Relaxed surfaces of Fe3Ir5B2 (P4/mbm)

Miller indices refer to the conventional cell with roughly a = 9.2 Å, c = 2.9 Å. A slab's termination, or an adsorbate's site, needn't be the most stable one. Unless it was free, the lattice is the bulk crystal's, which may come from another functional.

A (100) slab (16 B, 24 Fe and 40 Ir atoms, net moment 97.7 μB), relaxed in r2SCAN with the first 44 atoms held:
80
Lattice="2.8648 0 0 0 18.6874 0 0 0 33.0074" pbc="T T F"
Fe 0 7.677 11.349
Fe 0 17.021 11.349
B 0 1.183 11.832
B 0 10.527 11.832
Ir 1.432 2.676 12.348
Ir 1.432 12.02 12.348
Ir 1.432 0 13.015
Fe 0 4.672 13.015
Ir 1.432 9.344 13.015
Fe 0 14.016 13.015
Ir 1.432 6.668 13.682
Ir 1.432 16.011 13.682
B 0 8.161 14.198
B 0 17.504 14.198
Fe 0 1.666 14.681
Fe 0 11.01 14.681
Ir 1.432 4.005 15.011
Ir 1.432 13.348 15.011
Ir 1.432 8.676 15.691
Ir 1.432 18.02 15.691
Fe 0 6.338 16.02
Fe 0 15.682 16.02
B 0 3.489 16.504
B 0 12.832 16.504
Ir 1.432 1.996 17.02
Ir 1.432 11.339 17.02
Fe 0 0 17.687
Ir 1.432 4.672 17.687
Fe 0 9.344 17.687
Ir 1.432 14.016 17.687
Ir 1.432 7.348 18.354
Ir 1.432 16.692 18.354
B 0 5.855 18.87
B 0 15.199 18.87
Fe 0 3.005 19.353
Fe 0 12.349 19.353
Ir 1.432 0.667 19.683
Ir 1.432 10.011 19.683
Ir 1.432 5.339 20.363
Ir 1.432 14.683 20.363
Fe 0 7.677 20.692
Fe 0 17.021 20.692
B 0 1.183 21.176
B 0 10.527 21.176
B 0 12.764 7.605
Ir 1.432 11.376 8.019
Fe 0 0.035 8.091
Ir 1.432 2.054 8.095
Fe 0 9.237 8.163
Ir 1.432 14.116 8.341
Ir 1.432 4.585 8.462
Ir 1.432 7.41 9.197
Ir 1.432 16.858 9.175
B 0 5.842 9.281
B 0 15.356 9.438
Fe 0 3.092 10.07
Fe 0 12.455 10.078
Ir 1.432 0.659 10.345
Ir 1.432 9.959 10.334
Ir 1.432 14.718 11.027
Ir 1.432 5.357 11.056
Ir 1.432 2.804 21.462
Ir 1.432 12.164 21.501
Ir 1.432 18.615 22.314
Ir 1.432 9.563 22.527
Fe 0 14.334 22.532
Ir 1.432 6.69 22.687
Fe 0 4.488 22.904
Fe 0 2.074 23.462
B 0 8.067 23.477
Ir 1.432 16.286 23.818
B 0 17.843 23.979
Ir 1.432 12.452 24.066
Fe 0 10.425 24.684
Fe 0 14.395 24.892
Ir 1.432 0.543 25.032
Fe 0 5.858 24.966
Ir 1.432 8.212 24.994
Ir 1.432 3.52 25.171
B 0 2.061 25.652

A (100) slab (8 B, 12 Fe and 20 Ir atoms, net moment 50.4 μB), relaxed in r2SCAN with the first 22 atoms held:
40
Lattice="2.8648 0 0 0 9.3437 0 0 0 32.5242" pbc="T T F"
Fe 0 7.677 11.349
B 0 1.183 11.832
Ir 1.432 2.676 12.348
Ir 1.432 0 13.015
Fe 0 4.672 13.015
Ir 1.432 6.668 13.682
B 0 8.161 14.198
Fe 0 1.666 14.681
Ir 1.432 4.005 15.011
Ir 1.432 8.676 15.691
Fe 0 6.338 16.02
B 0 3.489 16.504
Ir 1.432 1.996 17.02
Fe 0 0 17.687
Ir 1.432 4.672 17.687
Ir 1.432 7.348 18.354
B 0 5.855 18.87
Fe 0 3.005 19.353
Ir 1.432 0.667 19.683
Ir 1.432 5.339 20.363
Fe 0 7.677 20.692
B 0 1.183 21.176
B 0 3.425 7.569
Ir 1.432 2.041 8.003
Fe 0 9.266 8.125
Ir 1.432 4.769 8.315
Ir 1.432 7.462 9.182
B 0 5.957 9.456
Fe 0 3.103 10.067
Ir 1.432 0.634 10.329
Ir 1.432 5.34 11.025
Ir 1.432 2.72 21.615
Fe 0 4.682 22.426
Ir 1.432 0.115 22.458
Ir 1.432 6.75 22.835
B 0 8.237 23.624
Fe 0 1.893 23.894
Ir 1.432 4.017 24.324
Fe 0 6.084 25.076
Ir 1.432 8.271 25.102

A (210) slab (12 B, 18 Fe and 30 Ir atoms, net moment 75 μB), relaxed in r2SCAN with the first 20 atoms held:
60
Lattice="2.8648 0 0 0 20.8931 0 0 0 26.1144" pbc="T T F"
Ir 1.432 11.049 11.341
Ir 1.432 14.025 11.339
B 0 1.56 11.439
B 0 6.77 11.412
Ir 1.432 20.887 11.645
Ir 1.432 8.357 11.941
Fe 0 18.804 11.941
Ir 1.432 16.72 12.237
B 0 15.154 12.443
Ir 1.432 2.689 12.544
Ir 1.432 5.665 12.541
B 0 9.945 12.47
Fe 0 12.39 13.285
Fe 0 0.745 13.884
Fe 0 4.179 14.031
Ir 1.432 10.151 14.036
Ir 1.432 14.625 14.031
Ir 1.432 19.1 14.025
Fe 0 7.612 14.177
Fe 0 16.861 14.776
Ir 1.432 1.456 7.393
Ir 1.432 19.753 7.407
B 0 2.909 7.465
B 0 9.906 7.462
Fe 0 6.278 7.648
B 0 15.272 7.603
Ir 1.432 8.45 7.826
Ir 1.432 16.8 7.797
Ir 1.432 11.292 7.908
B 0 18.451 8.11
Ir 1.432 4.214 8.235
Ir 1.432 14.075 8.405
Fe 0 20.835 9.276
Fe 0 12.407 9.733
Ir 1.432 6.503 9.834
Fe 0 9.396 9.79
Ir 1.432 2.112 9.931
Ir 1.432 18.52 9.877
Fe 0 16.023 9.99
Fe 0 4.307 10.6
Ir 1.432 2.675 15.479
Ir 1.432 5.648 15.502
B 0 14.13 15.631
B 0 19.244 15.631
Ir 1.432 12.514 15.716
Ir 1.432 20.871 16.067
Fe 0 10.42 16.186
Ir 1.432 8.306 16.331
B 0 1.619 16.691
B 0 6.679 16.78
Ir 1.432 15.161 16.833
Ir 1.432 18.132 16.793
Fe 0 4.077 17.49
Fe 0 12.994 17.892
Ir 1.432 1.786 18.163
Ir 1.432 6.268 18.231
Ir 1.432 10.791 18.158
Fe 0 20.316 18.182
Fe 0 16.667 18.299
Fe 0 8.586 18.583

A (110) slab (8 B, 12 Fe and 20 Ir atoms, net moment 50.5 μB), relaxed in r2SCAN:
40
Lattice="2.8648 0 0 0 13.214 0 0 0 27.534" pbc="T T F"
Fe 0 0.096 7.175
Ir 1.432 1.875 8.262
B 0 3.448 8.383
Ir 1.432 4.951 8.403
Fe 0 9.729 8.364
Ir 1.432 11.992 8.769
Ir 1.432 7.506 9.063
B 0 11.596 10.339
Fe 0 1.015 10.395
B 0 8.176 10.428
Ir 1.432 3.339 10.509
Fe 0 5.637 10.597
Ir 1.432 9.905 10.608
Ir 1.432 12.414 11.708
Ir 1.432 7.526 11.95
B 0 3.312 12.066
Ir 1.432 1.885 12.822
Ir 1.432 4.712 12.905
Fe 0 9.841 12.87
Fe 0 13.182 13.687
Fe 0 6.575 13.846
Ir 1.432 11.319 14.629
Fe 0 3.234 14.664
Ir 1.432 8.492 14.712
B 0 9.919 15.468
Ir 1.432 0.919 15.584
Ir 1.432 5.807 15.826
Ir 1.432 3.298 16.925
Fe 0 12.244 16.937
Ir 1.432 9.946 17.024
B 0 1.569 17.106
Fe 0 7.622 17.139
B 0 4.989 17.195
Ir 1.432 0.899 18.471
Ir 1.432 5.385 18.765
Ir 1.432 11.558 19.131
Fe 0 3.122 19.17
B 0 10.055 19.151
Ir 1.432 8.482 19.272
Fe 0 6.703 20.359

A (310) slab (16 B, 24 Fe and 40 Ir atoms, net moment 101.5 μB), relaxed in r2SCAN with the first 29 atoms held:
80
Lattice="2.8648 0 0 0 29.5473 0 0 0 25.7346" pbc="T T F"
Fe 0 6.333 10.764
B 0 26.573 10.863
Ir 1.432 8.866 10.984
Ir 1.432 1.272 11.398
Ir 1.432 22.374 11.406
Ir 1.432 13.296 11.611
Ir 1.432 28.07 11.611
Ir 1.432 4.219 11.816
Ir 1.432 25.32 11.825
Ir 1.432 17.727 12.238
B 0 0.019 12.36
Fe 0 20.26 12.458
Fe 0 15.404 12.665
B 0 5.18 13.069
Ir 1.432 6.76 13.087
Fe 0 8.864 13.089
Ir 1.432 10.969 13.091
B 0 12.548 13.108
Fe 0 23.638 13.089
Fe 0 2.324 13.512
Fe 0 27.016 13.719
B 0 17.709 13.818
Ir 1.432 0.002 13.939
Ir 1.432 13.51 14.361
Ir 1.432 21.955 14.353
Ir 1.432 4.432 14.566
Ir 1.432 19.206 14.566
Ir 1.432 16.456 14.779
Ir 1.432 24.902 14.771
Fe 0 11.891 7.148
Fe 0 26.747 7.097
B 0 0.881 7.425
B 0 23.137 7.441
Ir 1.432 28.927 7.546
Ir 1.432 24.566 7.608
Ir 1.432 2.254 7.824
Fe 0 19.693 7.859
Fe 0 15.395 8.001
Ir 1.432 17.56 8.063
B 0 5.993 8.27
Ir 1.432 21.866 8.367
Ir 1.432 10.428 8.629
Ir 1.432 7.483 8.658
Ir 1.432 13.256 8.736
Ir 1.432 4.723 8.96
B 0 9.024 9.305
Ir 1.432 26.712 9.26
Fe 0 29.22 9.669
Fe 0 24.197 9.834
Fe 0 2.764 9.896
B 0 21.499 10.045
B 0 14.03 10.113
Fe 0 17.745 10.081
Ir 1.432 19.863 10.202
Ir 1.432 15.636 10.27
Fe 0 11.163 10.719
Ir 1.432 8.816 15.2
Fe 0 6.531 15.411
Fe 0 11.226 15.395
B 0 20.721 15.388
Ir 1.432 2.073 15.886
Ir 1.432 27.407 15.957
B 0 3.695 16.141
Fe 0 29.511 16.102
B 0 25.736 16.18
Fe 0 14.85 16.273
Fe 0 23.077 16.516
Fe 0 18.382 16.7
Ir 1.432 20.767 16.877
B 0 8.529 16.998
Ir 1.432 12.807 17.029
Ir 1.432 4.531 17.367
Ir 1.432 7.125 17.459
Ir 1.432 16.494 17.537
Ir 1.432 10.09 17.572
Ir 1.432 25.14 17.565
B 0 11.619 17.853
Ir 1.432 0.082 18.103
Fe 0 2.304 18.145
Fe 0 27.388 18.224
